Relaxed structures from a DFT study of Rh(C2H4)2Cp adsorbed on Al/Rh-terminated RhAl(110)

They can include metastable forms and reference structures, such as a clean host or a free molecule. Learned potentials proposed many of the starting structures, and made any amorphous part.

A slab (Al56C9H13Rh57), relaxed in rev-vdW-DF2 with the first 56 atoms held:
135
Lattice="14.6469 0 0 -4.8823 12.0831 0 0 0 27.5" pbc="T T F"
Al 3.662 0 6
Al 10.985 0 6
Rh 1.221 0.863 6
Rh 8.544 0.863 6
Al 6.103 1.726 6
Al 13.426 1.726 6
Rh 3.662 2.589 6
Rh 10.985 2.589 6
Al 1.221 3.452 6
Al 8.544 3.452 6
Rh -1.221 4.315 6
Rh 6.103 4.315 6
Al 3.662 5.178 6
Al 10.985 5.178 6
Rh 1.221 6.042 6
Rh 8.544 6.042 6
Al -1.221 6.905 6
Al 6.103 6.905 6
Rh 3.662 7.768 6
Rh 10.985 7.768 6
Al 1.221 8.631 6
Al 8.544 8.631 6
Rh -1.221 9.494 6
Rh 6.103 9.494 6
Al -3.662 10.357 6
Al 3.662 10.357 6
Rh 1.221 11.22 6
Rh 8.544 11.22 6
Al 0 0 8.114
Al 7.323 0 8.114
Rh 4.882 0.863 8.114
Rh 12.206 0.863 8.114
Al 2.441 1.726 8.114
Al 9.765 1.726 8.114
Rh 0 2.589 8.114
Rh 7.323 2.589 8.114
Al 4.882 3.452 8.114
Al 12.206 3.452 8.114
Rh 2.441 4.315 8.114
Rh 9.765 4.315 8.114
Al 0 5.178 8.114
Al 7.323 5.178 8.114
Rh -2.441 6.042 8.114
Rh 4.882 6.042 8.114
Al 2.441 6.905 8.114
Al 9.765 6.905 8.114
Rh 0 7.768 8.114
Rh 7.323 7.768 8.114
Al -2.441 8.631 8.114
Al 4.882 8.631 8.114
Rh 2.441 9.494 8.114
Rh 9.765 9.494 8.114
Al 0 10.357 8.114
Al 7.323 10.357 8.114
Rh -2.441 11.22 8.114
Rh 4.882 11.22 8.114
Al 10.987 0.004 10.241
Rh 1.22 0.862 10.179
Rh 8.546 0.862 10.183
Al 6.105 1.721 10.237
Al 13.426 1.727 10.241
Rh 3.659 2.59 10.178
Rh 10.985 2.593 10.181
Al 1.214 3.447 10.24
Al 8.548 3.45 10.238
Rh -1.22 4.316 10.18
Rh 6.091 4.333 10.191
Al 10.987 5.18 10.239
Rh 1.221 6.038 10.179
Rh 8.543 6.045 10.178
Al -1.223 6.903 10.24
Rh 3.675 7.749 10.193
Rh 10.985 7.767 10.18
Al 1.218 8.633 10.239
Al 8.55 8.636 10.239
Rh -1.221 9.491 10.181
Rh 6.105 9.495 10.179
Al -3.662 10.356 10.241
Al 3.66 10.36 10.239
Rh 1.218 11.221 10.181
Rh 8.544 11.221 10.18
Al -1.223 12.079 10.239
Al 3.66 5.178 10.257
Al 6.104 6.907 10.258
Rh 4.877 0.857 12.246
Rh 12.206 0.868 12.245
Rh -0.005 2.585 12.249
Rh 7.322 2.591 12.241
Rh 2.425 4.304 12.245
Rh 9.769 4.319 12.246
Rh -2.442 6.041 12.246
Rh -0.008 7.768 12.246
Rh 7.34 7.781 12.245
Rh 2.44 9.495 12.24
Rh 9.769 9.498 12.248
Rh -2.442 11.215 12.245
Rh 4.883 11.23 12.248
Rh 4.877 6.045 12.343
Al -0.001 -0.001 12.424
Al 7.321 -0.001 12.422
Al 2.429 1.709 12.414
Al 9.767 1.733 12.422
Al 4.885 3.422 12.355
Al 12.208 3.454 12.426
Al -0.013 5.173 12.422
Al 7.349 5.17 12.359
Al 2.407 6.917 12.367
Al 9.779 6.911 12.417
Al -2.445 8.63 12.425
Al 4.884 8.666 12.369
Al -0.002 10.354 12.427
Al 7.332 10.372 12.423
C 4.92 5.942 14.801
H 4.351 6.873 14.75
H 3.293 4.39 15.044
C 4.346 4.657 15.149
C 6.31 5.864 15.203
H 7.021 6.688 15.153
C 5.407 3.77 15.536
C 6.615 4.515 15.565
H 5.302 2.711 15.759
H 7.6 4.13 15.819
Rh 5.136 5.44 17.065
H 2.516 5.898 17.491
H 6.649 7.622 17.535
H 3.356 3.55 17.789
C 3.34 5.69 18.179
C 5.964 7.065 18.18
C 3.805 4.369 18.355
H 7.378 5.455 18.578
H 5.199 7.676 18.661
C 6.373 5.845 18.757
H 3.451 6.416 18.987
H 4.282 4.066 19.288
H 5.914 5.502 19.688

A slab (Al56C9H13Rh57), relaxed in rev-vdW-DF2 with the first 56 atoms held:
135
Lattice="14.6469 0 0 -4.8823 12.0831 0 0 0 27.5" pbc="T T F"
Al 3.662 0 6
Al 10.985 0 6
Rh 1.221 0.863 6
Rh 8.544 0.863 6
Al 6.103 1.726 6
Al 13.426 1.726 6
Rh 3.662 2.589 6
Rh 10.985 2.589 6
Al 1.221 3.452 6
Al 8.544 3.452 6
Rh -1.221 4.315 6
Rh 6.103 4.315 6
Al 3.662 5.178 6
Al 10.985 5.178 6
Rh 1.221 6.042 6
Rh 8.544 6.042 6
Al -1.221 6.905 6
Al 6.103 6.905 6
Rh 3.662 7.768 6
Rh 10.985 7.768 6
Al 1.221 8.631 6
Al 8.544 8.631 6
Rh -1.221 9.494 6
Rh 6.103 9.494 6
Al -3.662 10.357 6
Al 3.662 10.357 6
Rh 1.221 11.22 6
Rh 8.544 11.22 6
Al 0 0 8.114
Al 7.323 0 8.114
Rh 4.882 0.863 8.114
Rh 12.206 0.863 8.114
Al 2.441 1.726 8.114
Al 9.765 1.726 8.114
Rh 0 2.589 8.114
Rh 7.323 2.589 8.114
Al 4.882 3.452 8.114
Al 12.206 3.452 8.114
Rh 2.441 4.315 8.114
Rh 9.765 4.315 8.114
Al 0 5.178 8.114
Al 7.323 5.178 8.114
Rh -2.441 6.042 8.114
Rh 4.882 6.042 8.114
Al 2.441 6.905 8.114
Al 9.765 6.905 8.114
Rh 0 7.768 8.114
Rh 7.323 7.768 8.114
Al -2.441 8.631 8.114
Al 4.882 8.631 8.114
Rh 2.441 9.494 8.114
Rh 9.765 9.494 8.114
Al 0 10.357 8.114
Al 7.323 10.357 8.114
Rh -2.441 11.22 8.114
Rh 4.882 11.22 8.114
Al 3.659 -0.001 10.24
Rh 8.557 0.844 10.193
Rh 1.22 0.863 10.18
Al 6.1 1.728 10.239
Al 13.432 1.731 10.24
Rh 3.661 2.586 10.181
Rh 10.987 2.59 10.18
Al 1.221 3.452 10.241
Al 8.542 3.456 10.239
Rh -1.221 4.316 10.18
Rh 6.1 4.317 10.181
Al 3.659 5.175 10.24
Al 10.987 5.182 10.241
Rh 1.22 6.041 10.179
Rh 8.546 6.041 10.183
Al -1.221 6.906 10.241
Al 6.104 6.9 10.237
Rh 3.659 7.769 10.177
Rh 10.985 7.771 10.181
Al 1.214 8.626 10.24
Al 8.548 8.628 10.237
Rh -1.22 9.495 10.18
Rh 6.091 9.511 10.191
Al -3.659 10.358 10.239
Rh 1.22 11.216 10.179
Rh 8.543 11.224 10.178
Al 10.986 0.003 10.258
Al 3.659 10.356 10.257
Rh 4.874 0.863 12.246
Rh 12.221 0.876 12.245
Rh 0.004 2.594 12.248
Rh 7.322 2.59 12.24
Rh 2.441 4.311 12.245
Rh 9.765 4.325 12.248
Rh -2.441 6.047 12.245
Rh 4.878 6.037 12.246
Rh -0.005 7.763 12.249
Rh 7.322 7.77 12.241
Rh 2.425 9.482 12.245
Rh 9.77 9.498 12.245
Rh -2.442 11.22 12.246
Rh 4.878 11.225 12.343
Al 0.015 0.006 12.417
Al 7.289 0.011 12.367
Al 2.438 1.726 12.425
Al 9.764 1.762 12.368
Al 4.88 3.449 12.427
Al 12.214 3.467 12.422
Al 0 5.178 12.424
Al 7.32 5.178 12.422
Al 2.43 6.888 12.416
Al 9.767 6.912 12.422
Al -2.439 8.633 12.426
Al 4.885 8.601 12.357
Al 7.35 10.347 12.359
Al -0.013 10.352 12.422
H 4.287 12.029 14.744
C 4.916 11.139 14.796
H 3.4 9.487 15.086
H 6.967 12.029 15.106
C 4.433 9.825 15.176
C 6.313 11.16 15.176
C 5.555 9.016 15.561
C 6.71 9.841 15.562
H 5.525 7.956 15.801
H 7.722 9.527 15.81
Rh 5.187 10.685 17.066
H 11.512 0.835 17.52
H 2.553 11.061 17.478
H 3.467 8.744 17.8
C 10.843 0.263 18.168
C 3.381 10.886 18.171
C 3.888 9.583 18.361
H 10.058 0.855 18.641
H 7.422 10.783 18.585
C 6.406 11.144 18.758
H 3.464 11.623 18.973
H 4.371 9.304 19.298
H 5.954 10.796 19.69

A slab (Al56C9H13Rh57), relaxed in rev-vdW-DF2 with the first 56 atoms held:
135
Lattice="14.6469 0 0 -4.8823 12.0831 0 0 0 27.5" pbc="T T F"
Al 3.662 0 6
Al 10.985 0 6
Rh 1.221 0.863 6
Rh 8.544 0.863 6
Al 6.103 1.726 6
Al 13.426 1.726 6
Rh 3.662 2.589 6
Rh 10.985 2.589 6
Al 1.221 3.452 6
Al 8.544 3.452 6
Rh -1.221 4.315 6
Rh 6.103 4.315 6
Al 3.662 5.178 6
Al 10.985 5.178 6
Rh 1.221 6.042 6
Rh 8.544 6.042 6
Al -1.221 6.905 6
Al 6.103 6.905 6
Rh 3.662 7.768 6
Rh 10.985 7.768 6
Al 1.221 8.631 6
Al 8.544 8.631 6
Rh -1.221 9.494 6
Rh 6.103 9.494 6
Al -3.662 10.357 6
Al 3.662 10.357 6
Rh 1.221 11.22 6
Rh 8.544 11.22 6
Al 0 0 8.114
Al 7.323 0 8.114
Rh 4.882 0.863 8.114
Rh 12.206 0.863 8.114
Al 2.441 1.726 8.114
Al 9.765 1.726 8.114
Rh 0 2.589 8.114
Rh 7.323 2.589 8.114
Al 4.882 3.452 8.114
Al 12.206 3.452 8.114
Rh 2.441 4.315 8.114
Rh 9.765 4.315 8.114
Al 0 5.178 8.114
Al 7.323 5.178 8.114
Rh -2.441 6.042 8.114
Rh 4.882 6.042 8.114
Al 2.441 6.905 8.114
Al 9.765 6.905 8.114
Rh 0 7.768 8.114
Rh 7.323 7.768 8.114
Al -2.441 8.631 8.114
Al 4.882 8.631 8.114
Rh 2.441 9.494 8.114
Rh 9.765 9.494 8.114
Al 0 10.357 8.114
Al 7.323 10.357 8.114
Rh -2.441 11.22 8.114
Rh 4.882 11.22 8.114
Al 10.988 0.002 10.239
Rh 1.22 0.86 10.179
Rh 8.543 0.867 10.178
Al 13.424 1.725 10.24
Rh 3.675 2.57 10.192
Rh 10.985 2.589 10.18
Al 1.218 3.455 10.239
Al 8.55 3.458 10.24
Rh -1.221 4.313 10.181
Rh 6.105 4.316 10.179
Al 3.659 5.182 10.239
Al 10.985 5.178 10.241
Rh 1.218 6.043 10.181
Rh 8.544 6.043 10.18
Al -1.223 6.902 10.24
Al 6.105 6.908 10.241
Rh 3.663 7.767 10.183
Rh 10.985 7.767 10.18
Al 1.222 8.626 10.238
Al 8.544 8.632 10.241
Rh -1.223 9.495 10.178
Rh 6.103 9.497 10.181
Al -3.667 10.352 10.24
Al 3.666 10.354 10.237
Rh 1.208 11.238 10.191
Rh 8.545 11.221 10.18
Al 3.659 -0.001 10.258
Al 6.104 1.729 10.257
Rh 12.206 0.863 12.246
Rh -0.008 2.59 12.245
Rh 7.338 2.603 12.245
Rh 2.439 4.316 12.24
Rh 9.769 4.321 12.249
Rh 12.206 6.037 12.245
Rh 4.883 6.052 12.247
Rh -0.004 7.763 12.247
Rh 7.324 7.773 12.245
Rh 2.44 9.496 12.242
Rh 9.76 9.49 12.248
Rh -2.458 11.208 12.245
Rh 4.888 11.224 12.245
Rh 4.88 0.869 12.342
Al 2.407 1.736 12.367
Al 9.78 1.733 12.415
Al 4.88 3.49 12.365
Al 12.203 3.452 12.425
Al -0.002 5.176 12.427
Al 7.333 5.194 12.421
Al 2.438 6.904 12.423
Al 9.765 6.905 12.425
Al -2.452 8.615 12.417
Al 4.885 8.638 12.423
Al 0.002 10.329 12.359
Al 7.326 10.359 12.426
Al 2.468 12.072 12.359
Al 9.752 12.079 12.422
H 4.282 1.67 14.726
C 4.956 0.813 14.789
H 6.969 1.805 15.071
H -1.36 11.182 15.122
C 6.354 0.91 15.168
C -0.344 11.569 15.196
C 0.816 10.826 15.596
C 1.932 11.7 15.572
H 2.957 11.438 15.823
H 0.834 9.772 15.865
Rh 5.257 0.443 17.06
H 6.374 2.876 17.355
H 2.602 0.474 17.508
H -1.041 10.422 17.965
C 5.824 2.246 18.058
C 3.455 0.467 18.191
H 7.513 0.932 18.471
H 4.979 2.74 18.542
C -0.737 11.349 18.458
C 6.463 1.152 18.678
H 3.443 1.262 18.94
H -0.209 11.207 19.401
H 6.105 0.789 19.644

A slab (Al56C9H13Rh57), relaxed in rev-vdW-DF2 with the first 56 atoms held:
135
Lattice="14.6469 0 0 -4.8823 12.0831 0 0 0 27.5" pbc="T T F"
Al 3.662 0 6
Al 10.985 0 6
Rh 1.221 0.863 6
Rh 8.544 0.863 6
Al 6.103 1.726 6
Al 13.426 1.726 6
Rh 3.662 2.589 6
Rh 10.985 2.589 6
Al 1.221 3.452 6
Al 8.544 3.452 6
Rh -1.221 4.315 6
Rh 6.103 4.315 6
Al 3.662 5.178 6
Al 10.985 5.178 6
Rh 1.221 6.042 6
Rh 8.544 6.042 6
Al -1.221 6.905 6
Al 6.103 6.905 6
Rh 3.662 7.768 6
Rh 10.985 7.768 6
Al 1.221 8.631 6
Al 8.544 8.631 6
Rh -1.221 9.494 6
Rh 6.103 9.494 6
Al -3.662 10.357 6
Al 3.662 10.357 6
Rh 1.221 11.22 6
Rh 8.544 11.22 6
Al 0 0 8.114
Al 7.323 0 8.114
Rh 4.882 0.863 8.114
Rh 12.206 0.863 8.114
Al 2.441 1.726 8.114
Al 9.765 1.726 8.114
Rh 0 2.589 8.114
Rh 7.323 2.589 8.114
Al 4.882 3.452 8.114
Al 12.206 3.452 8.114
Rh 2.441 4.315 8.114
Rh 9.765 4.315 8.114
Al 0 5.178 8.114
Al 7.323 5.178 8.114
Rh -2.441 6.042 8.114
Rh 4.882 6.042 8.114
Al 2.441 6.905 8.114
Al 9.765 6.905 8.114
Rh 0 7.768 8.114
Rh 7.323 7.768 8.114
Al -2.441 8.631 8.114
Al 4.882 8.631 8.114
Rh 2.441 9.494 8.114
Rh 9.765 9.494 8.114
Al 0 10.357 8.114
Al 7.323 10.357 8.114
Rh -2.441 11.22 8.114
Rh 4.882 11.22 8.114
Rh 1.207 0.882 10.193
Rh 8.544 0.863 10.18
Al 6.105 1.727 10.24
Rh 3.661 2.593 10.179
Rh 10.986 2.586 10.177
Al 8.541 3.451 10.239
Rh -1.208 4.298 10.191
Rh 6.102 4.315 10.18
Al 3.668 5.183 10.24
Al 10.981 5.181 10.237
Rh 1.224 6.041 10.177
Rh 8.544 6.038 10.181
Al -1.222 6.91 10.237
Al 6.103 6.904 10.241
Rh 3.662 7.768 10.18
Rh 10.983 7.769 10.183
Al 1.223 8.634 10.24
Al 8.542 8.627 10.241
Rh -1.218 9.493 10.181
Rh 6.103 9.493 10.18
Al -3.66 10.354 10.239
Al 3.662 10.357 10.241
Rh 1.221 11.223 10.181
Rh 8.542 11.22 10.18
Al -1.218 12.081 10.239
Al 6.097 12.078 10.239
Al 13.426 1.724 10.258
Al 1.223 3.453 10.257
Rh 12.19 0.85 12.245
Rh 4.89 0.863 12.246
Rh 7.323 2.59 12.246
Rh 2.457 4.327 12.245
Rh 9.759 4.312 12.245
Rh -2.44 6.039 12.241
Rh 4.887 6.046 12.248
Rh 0.004 7.773 12.246
Rh 7.323 7.763 12.245
Rh 2.441 9.499 12.245
Rh 9.764 9.484 12.248
Rh -2.44 11.219 12.24
Rh 4.878 11.215 12.248
Rh 0.003 2.584 12.343
Al 7.327 0.001 12.425
Al 2.475 1.716 12.37
Al 9.749 1.72 12.416
Al 4.895 3.457 12.423
Al 12.178 3.463 12.356
Al -0.002 5.208 12.357
Al 7.321 5.176 12.426
Al 2.453 6.921 12.416
Al 9.761 6.898 12.422
Al -2.439 8.632 12.422
Al 4.882 8.631 12.425
Al 7.314 10.342 12.422
Al 0.002 10.36 12.427
Al 9.765 12.047 12.368
H 0.557 1.779 14.756
C -0.073 2.669 14.801
H 12.51 1.795 15.092
H 1.45 4.307 15.101
C 13.173 2.656 15.176
C 0.412 3.982 15.168
C 12.783 3.99 15.542
C -0.7 4.802 15.541
H 11.772 4.318 15.774
H -0.658 5.863 15.778
Rh -0.424 3.105 17.067
H 13.733 0.495 17.51
H 2.147 3.766 17.543
H 11.825 2.105 17.784
C 13.822 1.345 18.192
C 1.385 3.321 18.187
C 12.747 2.244 18.355
H 0.366 5.209 18.572
H 1.69 2.393 18.674
C 0.381 4.133 18.757
H -0.111 1.2 19.006
H 12.624 2.804 19.283
H -0.103 3.826 19.687
